Relaxed surfaces of LaSr2V2O7 (I4/mmm)

Miller indices refer to the conventional cell with roughly a = 3.9 Å, c = 20.2 Å. A slab's termination, or an adsorbate's site, needn't be the most stable one. Unless it was free, the lattice is the bulk crystal's, which may come from another functional.

A (001) slab (1 La, 7 O, 2 Sr and 2 V atoms), relaxed in r2SCAN with the first 2 atoms held:
12
Lattice="3.8246 0 0 0 3.8246 0 0 0 23.6467" pbc="T T F"
O 0 0 11.823
La 1.912 1.912 11.823
O 0 0 7.843
Sr 1.912 1.912 8.019
V 0 0 9.793
O 1.912 0 9.897
O 0 1.912 9.897
O 1.912 0 13.749
O 0 1.912 13.749
V 0 0 13.854
Sr 1.912 1.912 15.628
O 0 0 15.804

A (001) slab with H added as an adsorbate (1 H, 4 La, 28 O, 8 Sr and 8 V atoms, net moment 0.7 μB), relaxed in r2SCAN with the first 28 atoms held:
49
Lattice="7.6493 0 0 0 7.6493 0 0 0 23.6467" pbc="T T F"
O 0 0 6.593
O 3.825 0 6.593
O 0 3.825 6.593
O 3.825 3.825 6.593
Sr 1.912 1.912 6.769
Sr 5.737 1.912 6.769
Sr 1.912 5.737 6.769
Sr 5.737 5.737 6.769
V 0 0 8.543
V 3.825 0 8.543
V 0 3.825 8.543
V 3.825 3.825 8.543
O 1.912 0 8.647
O 5.737 0 8.647
O 0 1.912 8.647
O 3.825 1.912 8.647
O 1.912 3.825 8.647
O 5.737 3.825 8.647
O 0 5.737 8.647
O 3.825 5.737 8.647
O 0 0 10.573
O 3.825 0 10.573
La 1.912 1.912 10.573
La 5.737 1.912 10.573
O 0 3.825 10.573
O 3.825 3.825 10.573
La 1.912 5.737 10.573
La 5.737 5.737 10.573
V 0 0.002 12.522
O 1.911 0.001 12.531
O 5.738 0.001 12.531
O 0 1.907 12.531
O 3.825 1.93 12.487
O 1.928 3.825 12.491
V 3.825 3.831 12.547
O 5.721 3.825 12.491
O 0 5.738 12.543
O 3.825 5.721 12.497
V 0 3.822 12.629
V 3.825 7.647 12.627
Sr 2.003 1.992 14.312
Sr 5.647 1.992 14.312
Sr 1.975 5.666 14.339
Sr 5.674 5.666 14.339
O 3.825 0.007 14.557
O 0 3.791 14.559
O 3.825 3.816 14.604
O 0 7.51 14.864
H 0 0.191 15.767

A (001) slab (4 La, 28 O, 8 Sr and 8 V atoms), relaxed in r2SCAN with the first 28 atoms held:
48
Lattice="7.6493 0 0 0 7.6493 0 0 0 23.6467" pbc="T T F"
O 0 0 6.593
O 3.825 0 6.593
O 0 3.825 6.593
O 3.825 3.825 6.593
Sr 1.912 1.912 6.769
Sr 5.737 1.912 6.769
Sr 1.912 5.737 6.769
Sr 5.737 5.737 6.769
V 0 0 8.543
V 3.825 0 8.543
V 0 3.825 8.543
V 3.825 3.825 8.543
O 1.912 0 8.647
O 5.737 0 8.647
O 0 1.912 8.647
O 3.825 1.912 8.647
O 1.912 3.825 8.647
O 5.737 3.825 8.647
O 0 5.737 8.647
O 3.825 5.737 8.647
O 0 0 10.573
O 3.825 0 10.573
La 1.912 1.912 10.573
La 5.737 1.912 10.573
O 0 3.825 10.573
O 3.825 3.825 10.573
La 1.912 5.737 10.573
La 5.737 5.737 10.573
O 1.942 0.001 12.489
O 5.708 0.001 12.489
O 0 1.881 12.49
O 3.825 1.944 12.49
O 1.883 3.824 12.489
O 5.766 3.824 12.489
O 3.825 5.706 12.489
O 0 5.769 12.489
V 0 0 12.605
V 3.825 0 12.606
V 0 3.825 12.606
V 3.825 3.824 12.606
Sr 1.912 1.912 14.357
Sr 5.737 1.912 14.357
Sr 1.913 5.738 14.356
Sr 5.736 5.738 14.356
O 0 3.824 14.541
O 3.825 3.824 14.542
O 0 7.648 14.542
O 3.825 7.648 14.543
